Relaxed point defects in PdTe2Mg2 (I-42d)

Each is one defect in a periodic cell, named by the atoms that it adds and removes. Nearby atoms may have rearranged, and its site needn't be the most stable one. Unless it was free, the lattice is the bulk crystal's, which may come from another functional.

One Mg vacancy (Mg23Pd12Te24), relaxed in r2SCAN+rVV10:
59
Lattice="3.0814 -9.2442 -6.1511 -9.2442 3.0814 -6.1511 21.5699 3.0814 6.1511" pbc="T T T"
Te -4.465 -4.616 -10.755
Te 1.548 -7.573 -7.679
Te 4.608 -4.755 -7.712
Te -1.56 -4.697 -7.713
Mg 1.513 -4.695 -7.703
Mg 7.684 -4.741 -7.656
Mg -1.56 -1.467 -7.719
Te -4.625 -1.394 -7.719
Pd 9.273 -3.044 -6.198
Pd 3.108 -3.106 -6.136
Pd 15.404 -3.088 -6.124
Mg 10.84 -4.659 -4.666
Mg 4.76 -4.683 -4.648
Te 1.407 -4.604 -4.606
Te 7.611 -4.617 -4.64
Te 13.719 -4.629 -4.611
Mg 7.609 -1.634 -4.569
Te 10.951 -1.559 -4.624
Te -1.414 -1.535 -4.609
Mg 1.446 -1.547 -4.63
Te 4.739 -1.538 -4.605
Mg 13.843 -1.541 -4.593
Te 1.392 1.543 -4.599
Te -4.726 1.555 -4.607
Mg -1.48 1.572 -4.586
Mg 4.71 1.596 -4.511
Pd 15.399 -6.168 -3.083
Pd 3.045 -0.015 -3.086
Pd 9.262 -0.015 -3.122
Pd 15.397 0.008 -3.074
Pd 9.288 -6.094 -3.033
Mg 20.028 -4.471 -1.587
Mg 17.005 -1.613 -1.596
Mg 7.683 1.606 -1.565
Te 10.783 1.656 -1.562
Te 7.695 4.482 -1.559
Te 10.819 -4.495 -1.522
Mg 13.862 -4.524 -1.531
Te 16.92 -4.489 -1.533
Te 1.527 -1.67 -1.521
Te 7.746 -1.678 -1.542
Mg 4.598 -1.601 -1.512
Mg 10.793 -1.625 -1.534
Te 13.871 -1.646 -1.5
Mg 1.6 1.619 -1.455
Te 4.607 1.634 -1.518
Mg 13.844 1.621 -1.537
Pd 6.21 -0.054 -0.063
Pd 12.298 0.006 0.032
Pd 18.451 0.047 0.019
Mg 20.109 -1.594 1.41
Te 16.822 -1.552 1.522
Te 7.779 1.541 1.53
Mg 10.618 1.555 1.523
Te 13.98 1.555 1.532
Mg 16.844 1.65 1.498
Mg 13.992 4.683 1.585
Pd 18.501 3.077 3.1
Mg 20.03 1.448 4.619
